Relaxed point defects in NbSnIr (F-43m)

Each is one defect in a periodic cell, named by the atoms that it adds and removes. Nearby atoms may have rearranged, and its site needn't be the most stable one. Unless it was free, the lattice is the bulk crystal's, which may come from another functional.

One Ir vacancy (Ir19Nb20Sn20), relaxed in r2SCAN:
59
Lattice="-3.1011 6.2023 9.3034 9.3034 6.2023 3.1011 3.1011 6.2023 -9.3034" pbc="T T T"
Nb 3.127 6.227 -9.278
Sn 3.182 6.286 -6.285
Sn 6.12 9.22 -6.283
Ir 1.565 7.754 -4.662
Ir 10.867 10.869 -4.655
Nb 3.096 6.2 -3.11
Sn 6.199 6.204 -3.1
Sn 3.101 9.305 -3.096
Nb 6.202 9.304 -3.112
Sn 9.304 9.305 -3.105
Nb 9.314 12.404 -3.101
Ir 4.65 7.753 -1.55
Ir 7.753 10.854 -1.551
Ir 1.554 4.637 -1.538
Ir 1.552 10.869 -1.536
Nb 3.076 3.077 0.026
Nb 0.003 6.188 -0.001
Sn 3.099 6.204 0.001
Nb 6.201 6.204 0.009
Sn 0.001 9.302 0.002
Nb 3.102 9.318 0.003
Sn 6.202 9.305 0.004
Nb 9.303 9.304 0.011
Nb 6.192 12.404 0
Sn 9.308 12.403 0.001
Nb 9.312 15.504 0.001
Sn 0.082 3.018 0.081
Sn 3.02 12.488 0.082
Ir 4.637 4.637 1.552
Ir 1.551 7.753 1.551
Ir 7.763 7.752 1.565
Ir 4.639 10.869 1.554
Ir 7.753 13.955 1.552
Nb 0.025 3.077 3.075
Sn 0.002 6.204 3.1
Nb 3.098 6.188 3.102
Sn 6.197 6.2 3.101
Nb -0.001 9.318 3.098
Sn 3.1 9.302 3.099
Nb 6.211 9.306 3.096
Nb 3.075 12.429 3.076
Sn 6.207 12.403 3.102
Nb 6.194 15.508 3.107
Ir 1.547 4.637 4.639
Ir 1.549 10.869 4.637
Ir 4.641 13.954 4.637
Ir -1.549 7.753 4.652
Ir 4.652 7.752 4.65
Ir 7.767 10.839 4.65
Nb 0.005 6.2 6.211
Sn 3.097 6.201 6.202
Sn 0 9.305 6.197
Nb 3.092 9.302 6.201
Sn 6.202 9.301 6.199
Nb 6.203 12.406 6.193
Ir 1.536 7.754 7.763
Ir 4.652 10.854 7.753
Sn 3.102 9.301 9.307
Sn 6.206 12.407 9.303
